Relaxed structures: C2/m Ni3Sn4(100) on I41/amd TiO2(112)

4 cells of Ni3Sn4(100) on 3 of TiO2(112), with [001] along [1-10]; the film is strained by +2.9% and +1.3% in the plane and −1.7% along its normal. The learned potential PET-MAD placed the film on the substrate, for up to three pairs of terminations. DFT then relaxed up to 6 Å on each side of the interface, with the rest of the substrate held and the rest of the film rigid, and the same atoms of each slab alone.

The strained slab of C2/m Ni3Sn4(100) alone (24 Ni and 32 Sn atoms), relaxed in r2SCAN+rVV10:
56
Lattice="5.3533 0 0 0 16.3781 0 0 0 24" pbc="T T F"
Ni 4.067 1.646 6.857
Ni 4.067 5.743 6.857
Ni 4.067 9.839 6.857
Ni 4.066 13.932 6.857
Sn 5.335 3.694 7.423
Sn 5.335 7.79 7.423
Sn 5.337 11.885 7.423
Sn 5.338 15.977 7.423
Sn 2.182 1.646 8.419
Sn 2.181 5.74 8.418
Sn 2.181 9.835 8.419
Sn 2.182 13.929 8.42
Ni 4.894 1.646 9.208
Ni 4.894 5.741 9.208
Ni 4.894 9.835 9.208
Ni 4.894 13.93 9.208
Ni 1.109 3.693 9.788
Ni 1.109 7.787 9.788
Ni 1.109 11.882 9.789
Ni 1.109 15.977 9.789
Sn 3.715 3.694 10.31
Sn 3.715 7.788 10.309
Sn 3.715 11.882 10.31
Sn 3.715 15.977 10.31
Sn 0.774 1.645 11.49
Sn 0.774 5.74 11.49
Sn 0.774 9.834 11.49
Sn 0.774 13.929 11.491
Ni 2.169 3.692 12.293
Ni 2.169 7.786 12.293
Ni 2.169 11.881 12.293
Ni 2.169 15.975 12.293
Sn 3.571 1.647 13.14
Sn 3.571 5.741 13.14
Sn 3.571 9.836 13.14
Sn 3.571 13.93 13.14
Sn 0.662 3.693 14.325
Sn 0.662 7.788 14.325
Sn 0.662 11.883 14.325
Sn 0.662 15.977 14.325
Ni 3.29 3.695 14.736
Ni 3.29 7.79 14.736
Ni 3.29 11.884 14.736
Ni 3.29 15.979 14.736
Ni 4.874 1.646 15.447
Ni 4.874 5.741 15.447
Ni 4.874 9.835 15.447
Ni 4.874 13.93 15.447
Sn 2.162 1.647 16.222
Sn 2.162 5.742 16.222
Sn 2.162 9.836 16.222
Sn 2.162 13.931 16.222
Sn 4.409 3.697 17.129
Sn 4.409 7.791 17.129
Sn 4.409 11.886 17.129
Sn 4.409 15.98 17.129

The interface (24 Ni, 96 O, 32 Sn and 48 Ti atoms), relaxed in r2SCAN+rVV10:
200
Lattice="5.3533 0 0 0 16.3781 0 0 0 43.2" pbc="T T F"
O 5.276 2.22 6.79
O 4.09 4.95 6.792
O 5.276 7.679 6.79
O 4.09 10.409 6.792
O 5.276 13.139 6.79
O 4.09 15.868 6.792
Ti 4.228 1.005 7.777
Ti 5.136 3.733 7.777
Ti 4.228 6.464 7.777
Ti 5.136 9.193 7.777
Ti 4.228 11.924 7.777
Ti 5.136 14.652 7.777
O 0.067 0.151 8.771
O 3.947 2.88 8.772
O 0.067 5.611 8.771
O 3.947 8.339 8.772
O 0.067 11.07 8.771
O 3.947 13.799 8.772
O 2.679 0.786 9.032
O 1.334 3.515 9.034
O 2.679 6.245 9.032
O 1.334 8.975 9.034
O 2.679 11.704 9.032
O 1.334 14.434 9.034
Ti 2.595 2.453 10.059
Ti 1.419 5.182 10.056
Ti 2.595 7.912 10.059
Ti 1.419 10.641 10.056
Ti 2.595 13.371 10.059
Ti 1.419 16.101 10.056
O 1.326 1.464 11.025
O 2.688 4.193 11.027
O 1.326 6.923 11.025
O 2.688 9.653 11.027
O 1.326 12.383 11.025
O 2.688 15.112 11.027
O 3.99 2.121 11.41
O 0.023 4.851 11.408
O 3.99 7.58 11.41
O 0.023 10.311 11.408
O 3.99 13.04 11.41
O 0.023 15.77 11.408
Ti 0 1.102 12.371
Ti 4.015 3.832 12.371
Ti 0 6.561 12.371
Ti 4.015 9.291 12.371
Ti 0 12.021 12.371
Ti 4.015 14.751 12.371
O 4.015 0.102 13.344
O 0 2.831 13.344
O 4.015 5.561 13.344
O 0 8.291 13.344
O 4.015 11.021 13.344
O 0 13.75 13.344
O 1.338 0.79 13.731
O 2.677 3.52 13.731
O 1.338 6.25 13.731
O 2.677 8.979 13.731
O 1.338 11.709 13.731
O 2.677 14.439 13.731
Ti 1.338 2.519 14.704
Ti 2.677 5.249 14.704
Ti 1.338 7.979 14.704
Ti 2.677 10.709 14.704
Ti 1.338 13.438 14.704
Ti 2.677 16.168 14.704
O 2.677 1.519 15.677
O 1.338 4.249 15.677
O 2.677 6.979 15.677
O 1.338 9.708 15.677
O 2.677 12.438 15.677
O 1.338 15.168 15.677
O 0 2.208 16.064
O 4.015 4.937 16.064
O 0 7.667 16.064
O 4.015 10.397 16.064
O 0 13.126 16.064
O 4.015 15.856 16.064
Ti 4.015 1.207 17.037
Ti 0 3.937 17.037
Ti 4.015 6.667 17.037
Ti 0 9.396 17.037
Ti 4.015 12.126 17.037
Ti 0 14.856 17.037
O 0 0.207 18.01
O 4.015 2.937 18.01
O 0 5.666 18.01
O 4.015 8.396 18.01
O 0 11.126 18.01
O 4.015 13.855 18.01
O 2.677 0.895 18.397
O 1.338 3.625 18.397
O 2.677 6.355 18.397
O 1.338 9.084 18.397
O 2.677 11.814 18.397
O 1.338 14.544 18.397
Ti 2.677 2.625 19.37
Ti 1.338 5.354 19.37
Ti 2.677 8.084 19.37
Ti 1.338 10.814 19.37
Ti 2.677 13.543 19.37
Ti 1.338 16.273 19.37
O 1.273 1.631 20.289
O 2.693 4.344 20.344
O 2.724 9.811 20.316
O 1.299 12.542 20.311
O 1.326 7.076 20.367
O 2.676 15.266 20.381
O 0.006 5.006 20.741
O 0.023 10.445 20.745
O 3.993 13.195 20.736
O 3.981 2.259 20.756
O 3.994 7.734 20.765
O 0.011 15.925 20.762
Ti 5.306 1.304 21.688
Ti 4.032 4.005 21.707
Ti 5.304 6.753 21.674
Ti 4.065 9.49 21.711
Ti 5.336 12.192 21.68
Ti 4.053 14.931 21.687
O 4.068 5.66 22.732
O 5.279 13.833 22.717
O 4.108 0.235 22.803
O 1.491 1.077 22.84
O 5.275 2.959 22.79
O 5.298 8.421 22.791
O 4.107 11.155 22.784
O 2.579 9.237 22.919
O 1.439 11.891 22.92
O 2.624 3.661 23.005
O 1.265 6.369 23.057
O 2.775 14.556 23.102
Ti 2.486 0.048 23.905
Ti 2.558 5.482 23.907
Ti 1.412 13.653 23.912
Ti 1.528 8.21 23.984
Ti 2.603 10.958 24.027
Ti 1.396 2.748 24.063
O 1.069 15.383 24.612
O 2.889 7.114 24.774
O 1.694 9.693 25.144
O 2.22 1.405 25.19
O 1.689 4.388 25.153
O 2.138 12.553 25.203
Sn 4.663 11.206 26.148
Sn 4.698 2.926 26.219
Sn 4.766 7.105 26.219
Sn 4.957 15.319 26.206
Ni 0.835 4.993 26.836
Ni 0.826 9.183 26.799
Ni 0.928 13.079 26.79
Ni 0.99 1.066 26.879
Sn 2.279 15.26 27.733
Sn 2.352 3.041 27.825
Sn 2.34 7.082 27.769
Sn 2.336 11.127 27.829
Sn 4.776 13.169 28.828
Sn 4.784 0.987 28.861
Sn 4.747 5.045 28.883
Sn 4.731 9.139 28.859
Ni 2.117 0.931 29.398
Ni 2.095 5.051 29.4
Ni 2.075 9.113 29.407
Ni 2.103 13.227 29.378
Ni 3.669 15.262 30.055
Ni 3.612 2.992 30.199
Ni 3.611 7.089 30.185
Ni 3.61 11.178 30.218
Sn 0.95 15.271 30.639
Sn 0.952 2.994 30.674
Sn 0.934 7.085 30.654
Sn 0.942 11.171 30.657
Sn 3.289 0.942 31.846
Sn 3.289 5.036 31.846
Sn 3.289 9.131 31.846
Sn 3.289 13.225 31.846
Ni 4.71 2.989 32.629
Ni 4.71 7.084 32.629
Ni 4.71 11.178 32.629
Ni 4.71 15.273 32.629
Sn 0.768 0.943 33.409
Sn 0.768 5.038 33.409
Sn 0.768 9.132 33.409
Sn 0.768 13.227 33.409
Sn 3.27 2.993 34.772
Sn 3.27 7.087 34.772
Sn 3.27 11.182 34.772
Sn 3.27 15.276 34.772
Ni 0.555 2.991 35.025
Ni 0.555 7.085 35.025
Ni 0.555 11.18 35.025
Ni 0.555 15.274 35.025
Ni 2.087 0.945 35.629
Ni 2.087 5.04 35.629
Ni 2.087 9.134 35.629
Ni 2.087 13.229 35.629
Sn 4.91 0.943 36.423
Sn 4.91 5.037 36.423
Sn 4.91 9.132 36.423
Sn 4.91 13.226 36.423

The strained slab of C2/m Ni3Sn4(100) alone (24 Ni and 32 Sn atoms), relaxed in r2SCAN+rVV10:
56
Lattice="5.3533 0 0 0 16.3781 0 0 0 24" pbc="T T F"
Sn 5.061 2.974 6.947
Sn 5.061 7.068 6.947
Sn 5.061 11.163 6.947
Sn 5.061 15.257 6.947
Ni 0.95 0.926 7.773
Ni 0.95 5.021 7.773
Ni 0.95 9.115 7.773
Ni 0.95 13.21 7.773
Sn 2.483 2.974 8.36
Sn 2.483 7.068 8.36
Sn 2.483 11.163 8.361
Sn 2.483 15.257 8.361
Sn 4.712 0.926 9.628
Sn 4.712 5.021 9.628
Sn 4.712 9.115 9.628
Sn 4.712 13.21 9.628
Ni 2.096 0.926 10.06
Ni 2.096 5.021 10.06
Ni 2.096 9.115 10.06
Ni 2.096 13.21 10.06
Ni 3.583 2.973 10.882
Ni 3.583 7.068 10.882
Ni 3.583 11.162 10.882
Ni 3.583 15.257 10.882
Sn 0.951 2.973 11.336
Sn 0.951 7.068 11.336
Sn 0.951 11.162 11.336
Sn 0.951 15.257 11.336
Sn 3.279 0.926 12.535
Sn 3.279 5.02 12.535
Sn 3.279 9.115 12.535
Sn 3.279 13.209 12.535
Ni 4.7 2.974 13.317
Ni 4.7 7.068 13.317
Ni 4.7 11.163 13.317
Ni 4.7 15.257 13.317
Sn 0.758 0.927 14.097
Sn 0.758 5.022 14.097
Sn 0.758 9.116 14.097
Sn 0.758 13.211 14.097
Sn 3.26 2.977 15.46
Sn 3.26 7.071 15.46
Sn 3.26 11.166 15.46
Sn 3.26 15.26 15.46
Ni 0.545 2.975 15.713
Ni 0.545 7.069 15.713
Ni 0.545 11.164 15.713
Ni 0.545 15.259 15.713
Ni 2.077 0.929 16.317
Ni 2.077 5.024 16.317
Ni 2.077 9.118 16.317
Ni 2.077 13.213 16.317
Sn 4.9 0.927 17.111
Sn 4.9 5.021 17.111
Sn 4.9 9.116 17.111
Sn 4.9 13.21 17.111

The interface (24 Ni, 96 O, 32 Sn and 48 Ti atoms), relaxed in r2SCAN+rVV10:
200
Lattice="5.3533 0 0 0 16.3781 0 0 0 43.2" pbc="T T F"
O 5.276 2.22 6.725
O 4.09 4.95 6.727
O 5.276 7.679 6.725
O 4.09 10.409 6.727
O 5.276 13.139 6.725
O 4.09 15.868 6.727
Ti 4.228 1.005 7.712
Ti 5.136 3.733 7.712
Ti 4.228 6.464 7.712
Ti 5.136 9.193 7.712
Ti 4.228 11.924 7.712
Ti 5.136 14.652 7.712
O 0.067 0.151 8.706
O 3.947 2.88 8.707
O 0.067 5.611 8.706
O 3.947 8.339 8.707
O 0.067 11.07 8.706
O 3.947 13.799 8.707
O 2.679 0.786 8.967
O 1.334 3.515 8.969
O 2.679 6.245 8.967
O 1.334 8.975 8.969
O 2.679 11.704 8.967
O 1.334 14.434 8.969
Ti 2.595 2.453 9.994
Ti 1.419 5.182 9.991
Ti 2.595 7.912 9.994
Ti 1.419 10.641 9.991
Ti 2.595 13.371 9.994
Ti 1.419 16.101 9.991
O 1.326 1.464 10.96
O 2.688 4.193 10.961
O 1.326 6.923 10.96
O 2.688 9.653 10.961
O 1.326 12.383 10.96
O 2.688 15.112 10.961
O 3.99 2.121 11.344
O 0.023 4.851 11.343
O 3.99 7.58 11.344
O 0.023 10.311 11.343
O 3.99 13.04 11.344
O 0.023 15.77 11.343
Ti 0 1.102 12.306
Ti 4.015 3.832 12.306
Ti 0 6.561 12.306
Ti 4.015 9.291 12.306
Ti 0 12.021 12.306
Ti 4.015 14.751 12.306
O 4.015 0.102 13.279
O 0 2.831 13.279
O 4.015 5.561 13.279
O 0 8.291 13.279
O 4.015 11.021 13.279
O 0 13.75 13.279
O 1.338 0.79 13.666
O 2.677 3.52 13.666
O 1.338 6.25 13.666
O 2.677 8.979 13.666
O 1.338 11.709 13.666
O 2.677 14.439 13.666
Ti 1.338 2.519 14.639
Ti 2.677 5.249 14.639
Ti 1.338 7.979 14.639
Ti 2.677 10.709 14.639
Ti 1.338 13.438 14.639
Ti 2.677 16.168 14.639
O 2.677 1.519 15.611
O 1.338 4.249 15.611
O 2.677 6.979 15.611
O 1.338 9.708 15.611
O 2.677 12.438 15.611
O 1.338 15.168 15.611
O 0 2.208 15.999
O 4.015 4.937 15.999
O 0 7.667 15.999
O 4.015 10.397 15.999
O 0 13.126 15.999
O 4.015 15.856 15.999
Ti 4.015 1.207 16.972
Ti 0 3.937 16.972
Ti 4.015 6.667 16.972
Ti 0 9.396 16.972
Ti 4.015 12.126 16.972
Ti 0 14.856 16.972
O 0 0.207 17.944
O 4.015 2.937 17.944
O 0 5.666 17.944
O 4.015 8.396 17.944
O 0 11.126 17.944
O 4.015 13.855 17.944
O 2.677 0.895 18.332
O 1.338 3.625 18.332
O 2.677 6.355 18.332
O 1.338 9.084 18.332
O 2.677 11.814 18.332
O 1.338 14.544 18.332
Ti 2.677 2.625 19.304
Ti 1.338 5.354 19.304
Ti 2.677 8.084 19.304
Ti 1.338 10.814 19.304
Ti 2.677 13.543 19.304
Ti 1.338 16.273 19.304
O 2.719 4.361 20.233
O 1.296 12.551 20.232
O 1.319 1.616 20.293
O 1.316 7.079 20.27
O 2.683 9.801 20.3
O 2.708 15.27 20.275
O 3.992 2.276 20.677
O 0 5.01 20.672
O 3.99 7.723 20.683
O 5.347 10.479 20.669
O 4.009 13.198 20.684
O 0.028 15.918 20.687
Ti 5.309 1.316 21.631
Ti 4.031 4.014 21.642
Ti 5.332 6.742 21.606
Ti 5.307 12.188 21.626
Ti 4.065 14.94 21.61
Ti 4.042 9.471 21.651
O 5.341 8.416 22.632
O 4.036 0.232 22.662
O 5.273 2.961 22.691
O 4.123 5.678 22.746
O 4.125 11.143 22.737
O 5.283 13.873 22.747
O 2.539 3.75 22.797
O 1.474 11.924 22.769
O 1.352 6.382 22.917
O 2.689 14.567 22.915
O 1.264 0.906 22.988
O 2.741 9.098 22.989
Ti 2.57 0.075 23.905
Ti 1.483 2.78 23.945
Ti 2.605 5.535 23.89
Ti 1.399 8.235 23.938
Ti 2.498 10.945 23.886
Ti 1.476 13.684 23.867
O 1.223 9.899 24.732
O 2.725 1.67 24.786
O 2.528 7.074 24.979
O 2.328 12.446 25.026
O 1.515 15.231 24.997
O 1.898 4.292 25.101
Sn 4.828 3.343 26.186
Sn 4.915 7.505 26.227
Sn 4.943 11.535 26.368
Sn 4.788 15.713 26.438
Ni 2.294 3.502 26.882
Ni 2.408 7.452 26.922
Ni 2.361 11.651 26.891
Ni 2.215 15.655 26.863
Ni 3.979 5.418 27.584
Ni 3.897 9.532 27.613
Ni 3.761 1.386 27.699
Ni 3.905 13.65 27.701
Sn 1.119 1.409 27.891
Sn 1.218 9.515 27.904
Sn 1.15 5.493 27.976
Sn 1.175 13.627 28.012
Sn 3.549 3.453 29.222
Sn 3.599 7.466 29.212
Sn 3.545 11.568 29.244
Sn 3.476 15.69 29.271
Ni 4.96 1.363 30.006
Ni 5.001 9.534 30.011
Ni 5.003 5.451 30.078
Ni 4.97 13.631 30.052
Sn 1.041 3.391 30.821
Sn 1.068 7.499 30.819
Sn 1.04 11.581 30.828
Sn 1.005 15.694 30.829
Sn 3.376 1.354 31.998
Sn 3.376 5.448 31.998
Sn 3.376 9.543 31.998
Sn 3.376 13.637 31.998
Ni 0.714 1.351 32.509
Ni 0.714 5.445 32.509
Ni 0.714 9.54 32.509
Ni 0.714 13.634 32.509
Ni 2.232 3.4 33.233
Ni 2.232 7.495 33.233
Ni 2.232 11.589 33.233
Ni 2.232 15.684 33.233
Sn 4.942 3.4 33.765
Sn 4.942 7.495 33.765
Sn 4.942 11.589 33.765
Sn 4.942 15.684 33.765
Sn 1.837 1.351 34.992
Sn 1.837 5.445 34.992
Sn 1.837 9.54 34.992
Sn 1.837 13.634 34.992
Ni 3.332 3.397 35.598
Ni 3.332 7.491 35.598
Ni 3.332 11.586 35.598
Ni 3.332 15.68 35.598
Sn 4.561 1.347 36.465
Sn 4.561 5.442 36.465
Sn 4.561 9.536 36.465
Sn 4.561 13.631 36.465

The strained slab of C2/m Ni3Sn4(100) alone (24 Ni and 32 Sn atoms), relaxed in r2SCAN+rVV10:
56
Lattice="5.3533 0 0 0 16.3781 0 0 0 24" pbc="T T F"
Sn 4.785 3.404 6.992
Sn 4.785 7.498 6.991
Sn 4.785 11.593 6.992
Sn 4.786 15.687 6.992
Ni 2.253 3.404 7.689
Ni 2.253 7.498 7.689
Ni 2.253 11.593 7.689
Ni 2.253 15.687 7.689
Ni 3.776 1.356 8.288
Ni 3.776 5.451 8.287
Ni 3.776 9.546 8.287
Ni 3.776 13.64 8.287
Sn 1.083 1.357 8.539
Sn 1.083 5.451 8.539
Sn 1.083 9.545 8.539
Sn 1.083 13.64 8.539
Sn 3.534 3.404 9.931
Sn 3.534 7.498 9.931
Sn 3.534 11.593 9.931
Sn 3.534 15.687 9.931
Ni 4.964 1.356 10.658
Ni 4.964 5.451 10.658
Ni 4.964 9.545 10.658
Ni 4.964 13.64 10.658
Sn 1.026 3.403 11.474
Sn 1.026 7.498 11.474
Sn 1.026 11.592 11.474
Sn 1.026 15.687 11.474
Sn 3.377 1.358 12.646
Sn 3.377 5.452 12.646
Sn 3.377 9.547 12.646
Sn 3.377 13.641 12.646
Ni 0.716 1.355 13.157
Ni 0.716 5.449 13.157
Ni 0.716 9.544 13.157
Ni 0.716 13.638 13.157
Ni 2.234 3.404 13.88
Ni 2.234 7.499 13.88
Ni 2.234 11.593 13.88
Ni 2.234 15.688 13.88
Sn 4.944 3.404 14.412
Sn 4.944 7.499 14.412
Sn 4.944 11.593 14.412
Sn 4.944 15.688 14.412
Sn 1.839 1.355 15.639
Sn 1.839 5.449 15.639
Sn 1.839 9.544 15.639
Sn 1.839 13.638 15.639
Ni 3.334 3.401 16.245
Ni 3.334 7.495 16.245
Ni 3.334 11.59 16.245
Ni 3.334 15.684 16.245
Sn 4.563 1.351 17.113
Sn 4.563 5.446 17.113
Sn 4.563 9.54 17.113
Sn 4.563 13.635 17.113
